Relaxed structures from a DFT study of Rh (Fm-3m); in tension along [210]

They can include metastable forms, forms that only their symmetry keeps from distorting, and reference structures, such as a clean host or a free molecule. Many lattices were held, and may come from another functional.

The crystal (Rh), relaxed in r2SCAN with its tensile strain held at 1% and its other strains free:
{"group": "C2/m", "cell": {"a": 3.799, "b": 3.787, "c": 2.688, "beta": 134.52}, "sites": [["Rh", "2a", 0, 0, 0]]}

The crystal (Rh), relaxed in r2SCAN with its tensile strain held at 2.5% and its other strains free:
{"group": "C2/m", "cell": {"a": 3.799, "b": 3.767, "c": 2.688, "beta": 133.8}, "sites": [["Rh", "2a", 0, 0, 0]]}

The crystal (Rh), relaxed in r2SCAN with its tensile strain held at 5% and its other strains free:
{"group": "C2/m", "cell": {"a": 3.806, "b": 3.732, "c": 2.688, "beta": 132.65}, "sites": [["Rh", "2a", 0, 0, 0]]}

The crystal (Rh), relaxed in r2SCAN with its tensile strain held at 7.5% and its other strains free:
{"group": "C2/m", "cell": {"a": 3.823, "b": 3.692, "c": 2.686, "beta": 131.57}, "sites": [["Rh", "2a", 0, 0, 0]]}

The crystal (Rh), relaxed in r2SCAN with its tensile strain held at 12.5% and its other strains free:
{"group": "C2/m", "cell": {"a": 3.909, "b": 3.578, "c": 2.668, "beta": 129.74}, "sites": [["Rh", "2a", 0, 0, 0]]}

The crystal (Rh), relaxed in r2SCAN with its tensile strain held at 8.75% and its other strains free:
{"group": "C2/m", "cell": {"a": 3.839, "b": 3.668, "c": 2.682, "beta": 131.07}, "sites": [["Rh", "2a", 0, 0, 0]]}

The crystal (Rh), relaxed in r2SCAN with its tensile strain held at 11.25% and its other strains free:
{"group": "C2/m", "cell": {"a": 3.882, "b": 3.61, "c": 2.674, "beta": 130.15}, "sites": [["Rh", "2a", 0, 0, 0]]}

The crystal (Rh), relaxed in r2SCAN with its tensile strain held at 10% and its other strains free:
{"group": "C2/m", "cell": {"a": 3.858, "b": 3.641, "c": 2.678, "beta": 130.59}, "sites": [["Rh", "2a", 0, 0, 0]]}

The crystal (Rh), relaxed in PBEsol with its tensile strain held at 1% and its other strains free:
{"group": "C2/m", "cell": {"a": 3.779, "b": 3.767, "c": 2.674, "beta": 134.52}, "sites": [["Rh", "2a", 0, 0, 0]]}

The crystal (Rh), relaxed in PBEsol with its tensile strain held at 2.5% and its other strains free:
{"group": "C2/m", "cell": {"a": 3.779, "b": 3.747, "c": 2.675, "beta": 133.8}, "sites": [["Rh", "2a", 0, 0, 0]]}

The crystal (Rh), relaxed in PBEsol with its tensile strain held at 5% and its other strains free:
{"group": "C2/m", "cell": {"a": 3.785, "b": 3.713, "c": 2.675, "beta": 132.65}, "sites": [["Rh", "2a", 0, 0, 0]]}

The crystal (Rh), relaxed in PBEsol with its tensile strain held at 7.5% and its other strains free:
{"group": "C2/m", "cell": {"a": 3.8, "b": 3.675, "c": 2.673, "beta": 131.56}, "sites": [["Rh", "2a", 0, 0, 0]]}

The crystal (Rh), relaxed in PBEsol with its tensile strain held at 12.5% and its other strains free:
{"group": "C2/m", "cell": {"a": 3.875, "b": 3.567, "c": 2.659, "beta": 129.67}, "sites": [["Rh", "2a", 0, 0, 0]]}

The crystal (Rh), relaxed in PBEsol with its tensile strain held at 8.75% and its other strains free:
{"group": "C2/m", "cell": {"a": 3.814, "b": 3.651, "c": 2.671, "beta": 131.05}, "sites": [["Rh", "2a", 0, 0, 0]]}

The crystal (Rh), relaxed in PBEsol with its tensile strain held at 10% and its other strains free:
{"group": "C2/m", "cell": {"a": 3.83, "b": 3.627, "c": 2.668, "beta": 130.56}, "sites": [["Rh", "2a", 0, 0, 0]]}

The crystal (Rh), relaxed in RPBE with its tensile strain held at 1% and its other strains free:
{"group": "C2/m", "cell": {"a": 3.852, "b": 3.84, "c": 2.725, "beta": 134.52}, "sites": [["Rh", "2a", 0, 0, 0]]}

The crystal (Rh), relaxed in RPBE with its tensile strain held at 2.5% and its other strains free:
{"group": "C2/m", "cell": {"a": 3.852, "b": 3.82, "c": 2.726, "beta": 133.81}, "sites": [["Rh", "2a", 0, 0, 0]]}

The crystal (Rh), relaxed in RPBE with its tensile strain held at 5% and its other strains free:
{"group": "C2/m", "cell": {"a": 3.859, "b": 3.787, "c": 2.727, "beta": 132.66}, "sites": [["Rh", "2a", 0, 0, 0]]}

The crystal (Rh), relaxed in RPBE with its tensile strain held at 7.5% and its other strains free:
{"group": "C2/m", "cell": {"a": 3.878, "b": 3.747, "c": 2.725, "beta": 131.59}, "sites": [["Rh", "2a", 0, 0, 0]]}

The crystal (Rh), relaxed in RPBE with its tensile strain held at 12.5% and its other strains free:
{"group": "C2/m", "cell": {"a": 3.957, "b": 3.637, "c": 2.71, "beta": 129.72}, "sites": [["Rh", "2a", 0, 0, 0]]}

The crystal (Rh), relaxed in RPBE with its tensile strain held at 8.75% and its other strains free:
{"group": "C2/m", "cell": {"a": 3.892, "b": 3.723, "c": 2.722, "beta": 131.08}, "sites": [["Rh", "2a", 0, 0, 0]]}

The crystal (Rh), relaxed in RPBE with its tensile strain held at 10% and its other strains free:
{"group": "C2/m", "cell": {"a": 3.91, "b": 3.697, "c": 2.719, "beta": 130.6}, "sites": [["Rh", "2a", 0, 0, 0]]}
